Relaxed surfaces of Ca3Sn2O7 (Amm2)

Miller indices refer to the conventional cell with roughly a = 3.3 Å, b = 17.2 Å, c = 5.7 Å. A slab's termination, or an adsorbate's site, needn't be the most stable one. Unless it was free, the lattice is the bulk crystal's, which may come from another functional.

A (111) slab (12 Ca, 28 O and 8 Sn atoms), relaxed in r2SCAN with the first 20 atoms held:
48
Lattice="6.4759 0 0 -2.4275 8.8094 0 0 0 25.403" pbc="T T F"
O 5.716 0.07 10.807
O 1.967 1.582 10.752
Sn 4.059 6.958 10.949
O 4.699 5.023 11.011
Ca 1.091 8.783 11.401
Sn 0.011 1.849 11.545
Ca 2.918 3.632 11.64
O 2.123 6.429 11.625
O 0.65 3.666 12.213
O 4.551 2.139 12.354
O 4.394 7.015 13.049
Ca -1.13 4.789 13.247
O 0.346 1.135 13.521
O 1.667 8.433 13.577
Sn 2.438 6.511 13.718
O 3.078 4.577 13.78
Ca -0.529 8.337 14.171
Sn 4.866 1.403 14.315
Ca 1.297 3.186 14.409
O 0.502 5.982 14.395
Ca 1.993 5.973 7.783
O 1.007 0.593 7.912
O -0.223 5.615 8.071
O 1.211 7.974 8.069
O 3.636 2.203 8.167
Sn -0.691 7.566 8.418
Ca 5.244 0.632 8.51
Ca 4.625 4.145 8.829
O 3.847 6.888 8.78
Sn 1.788 2.251 8.865
O 2.226 4.242 9.246
O -0.181 2.652 9.509
O -0.488 7.448 10.438
Ca 0.499 5.23 10.516
O 2.899 1.684 14.965
O 5.504 3.221 14.987
O 2.739 6.549 15.834
O 5.167 0.646 16.224
Ca 3.727 4.374 16.274
Sn 0.731 6.002 16.383
O 0.151 7.972 16.384
O 1.417 4.147 16.59
Sn 3.146 1.086 16.932
O -1.092 5.701 17.124
Ca -2.142 7.862 17.098
Ca -0.243 2.653 17.297
O 1.279 1.061 17.624
O 4.009 2.63 17.763

A (010) slab (12 Ca, 28 O and 8 Sn atoms), relaxed in r2SCAN:
48
Lattice="3.2398 0 0 0 11.2145 0 0 0 32.4139" pbc="T T F"
O 0 10.188 7.567
Ca 1.62 8.888 7.766
O 1.62 6.702 8.626
O 1.62 1.225 9.014
Sn 0 0.01 9.31
Sn 0 5.597 9.429
O 1.62 4.375 9.782
O 1.62 9.837 9.899
Ca 1.62 2.388 11.011
O 0 6.434 11.223
O 0 0.759 11.288
Ca 1.62 8.113 11.299
O 0 3.588 12.388
O 0 9.195 12.487
Ca 1.62 10.901 12.524
Ca 1.62 5.226 12.566
O 1.62 1.536 13.935
O 1.62 7.148 13.891
Sn 0 2.828 14.301
Sn 0 8.458 14.367
O 1.62 4.166 14.695
O 1.62 9.762 14.756
Ca 1.62 0.376 16.207
O 0 1.984 16.207
Ca 1.62 5.919 16.207
O 0 7.514 16.207
O 1.62 4.166 17.719
O 1.62 9.762 17.658
Sn 0 8.458 18.047
Sn 0 2.828 18.113
O 1.62 1.536 18.479
O 1.62 7.148 18.523
Ca 1.62 5.226 19.848
O 0 9.195 19.926
Ca 1.62 10.901 19.89
O 0 3.588 20.026
O 0 0.759 21.126
Ca 1.62 8.113 21.115
O 0 6.434 21.191
Ca 1.62 2.388 21.403
O 1.62 9.837 22.515
O 1.62 4.375 22.632
Sn 0 5.597 22.985
Sn 0 0.01 23.104
O 1.62 1.225 23.4
O 1.62 6.702 23.788
Ca 1.62 8.888 24.648
O 0 10.188 24.847

A (142) slab (18 Ca, 42 O and 12 Sn atoms), relaxed in r2SCAN with the first 24 atoms held:
72
Lattice="8.5689 0 0 0.6153 9.6755 0 0 0 25.5979" pbc="T T F"
O 1.722 6.86 11.321
Ca 4.049 6.655 11.458
O 0.88 4.143 11.667
O 6.007 7.892 11.824
Sn 7.358 4.468 11.892
O 3.448 9.438 12.042
O 5.282 4.807 12.143
Ca 8.333 7.911 12.07
Sn 4.908 0.169 12.155
Ca 2.053 2.215 12.236
O 6.999 0.546 12.273
O 4.325 2.149 12.371
O 7.841 5.931 13.227
Ca 1.599 5.725 13.363
O 6.999 3.214 13.573
O 3.557 6.963 13.73
Sn 4.908 3.539 13.798
O 0.998 8.509 13.948
O 2.832 3.878 14.049
Ca 5.883 6.982 13.976
Ca 8.172 1.286 14.141
Sn 3.073 8.916 14.061
O 5.164 9.293 14.178
O 1.875 1.22 14.277
O 6.525 8.742 7.51
Ca 8.609 9.188 7.486
O 1.642 0.169 7.907
O 5.348 5.23 7.981
Ca 4.11 0.167 8.141
O 7.799 1.703 8.283
O 1.767 6.626 8.341
Ca 7.201 4.021 8.392
Sn 3.676 6.086 8.385
O 0.849 3.963 8.551
Sn 1.323 2.009 8.659
O 3.269 2.225 8.797
O 4.222 7.75 9.34
Ca 6.538 7.598 9.383
O 8.454 8.814 9.836
O 3.241 4.983 10.022
Sn 1.202 5.374 10.001
Ca 2.19 8.776 10.024
O 5.293 0.675 10.149
O 7.729 5.702 10.169
Sn 7.321 1.074 10.272
Ca 4.581 3.146 10.282
O 0.804 1.365 10.544
O 6.85 3.084 10.467
O 5.396 4.958 15.186
Ca 7.672 4.791 15.25
O 4.53 2.322 15.576
Sn 2.503 2.653 15.741
O 1.096 5.986 15.651
O 7.138 7.548 15.724
O 0.439 3.012 15.945
Ca 3.445 5.978 15.854
Sn 0.611 7.953 15.919
O 7.882 0.241 16.097
O 2.696 8.325 16.071
Ca 5.583 0.383 16.16
O 2.874 4.086 17.124
Sn 8.527 1.639 17.356
Ca 5.268 3.974 17.402
O 1.877 1.247 17.559
O 7.242 5.187 17.618
Sn 6.63 7.114 17.647
O 4.678 6.466 17.742
O 6.763 2.192 17.849
Ca 0.913 5.208 17.75
O 8.785 7.499 17.912
Ca 3.635 8.656 18.027
O 5.813 8.915 18.009

A (031) slab (18 Ca, 42 O and 12 Sn atoms), relaxed in r2SCAN with the first 26 atoms held:
72
Lattice="6.4796 0 0 0 12.0987 0 0 0 27.112" pbc="T T F"
Ca 1.62 11.572 11.541
Ca 4.86 11.572 11.541
O 1.62 1.762 11.95
O 4.86 1.762 11.95
Sn 0 2.964 12.596
Sn 3.24 2.964 12.596
O 1.62 8.951 12.798
O 4.86 8.951 12.798
O 0 11.436 13.231
O 3.24 11.436 13.231
O 1.62 4.164 13.276
O 4.86 4.164 13.276
Ca 1.62 6.477 13.533
Ca 4.86 6.477 13.533
Sn 0 9.557 14.021
Sn 3.24 9.557 14.021
O 0 2.112 14.448
O 3.24 2.112 14.448
Ca 1.62 0.418 14.528
Ca 4.86 0.418 14.528
O 0 7.59 14.684
O 3.24 7.59 14.684
O 1.62 10.196 15.243
O 4.86 10.196 15.243
Ca 1.62 3.372 15.571
Ca 4.86 3.372 15.571
Ca 4.86 7.645 7.649
O 1.62 10.283 7.614
O 4.86 10.072 7.737
Sn 0.007 11.172 8.484
Sn 3.233 11.172 8.484
O 4.86 5.037 8.713
O 4.86 0.43 8.815
O 1.62 4.897 8.828
O 1.62 0.451 8.984
O 3.334 7.572 9.161
O 6.385 7.572 9.161
Ca 4.86 2.713 9.581
Ca 1.62 2.692 9.658
Sn 0.01 5.672 9.918
Sn 3.23 5.672 9.918
Ca 1.62 8.559 10.311
O 3.244 10.394 10.311
O 6.476 10.394 10.311
Ca 4.86 8.574 10.599
O 3.271 3.71 10.677
O 6.448 3.71 10.677
O 1.62 6.349 11.131
O 4.86 6.28 11.17
O 1.62 5.751 16.036
O 4.86 5.678 16.08
O 1.62 0.891 16.709
O 4.86 0.898 16.715
Sn 3.263 6.904 16.721
Sn 6.457 6.904 16.721
O 3.246 3.329 17.201
O 6.474 3.329 17.201
O 4.86 8.1 17.289
O 1.62 8.162 17.396
Ca 1.62 10.636 17.464
Ca 4.86 10.475 17.551
Sn 3.253 1.369 18.076
Sn 6.467 1.369 18.076
Ca 1.62 4.222 18.473
Ca 4.86 4.402 18.478
O 3.253 11.496 18.539
O 6.467 11.496 18.539
O 0.11 6.02 18.619
O 3.13 6.02 18.619
O 1.62 2.052 19.17
O 4.86 2.132 19.161
Ca 1.62 7.341 19.421
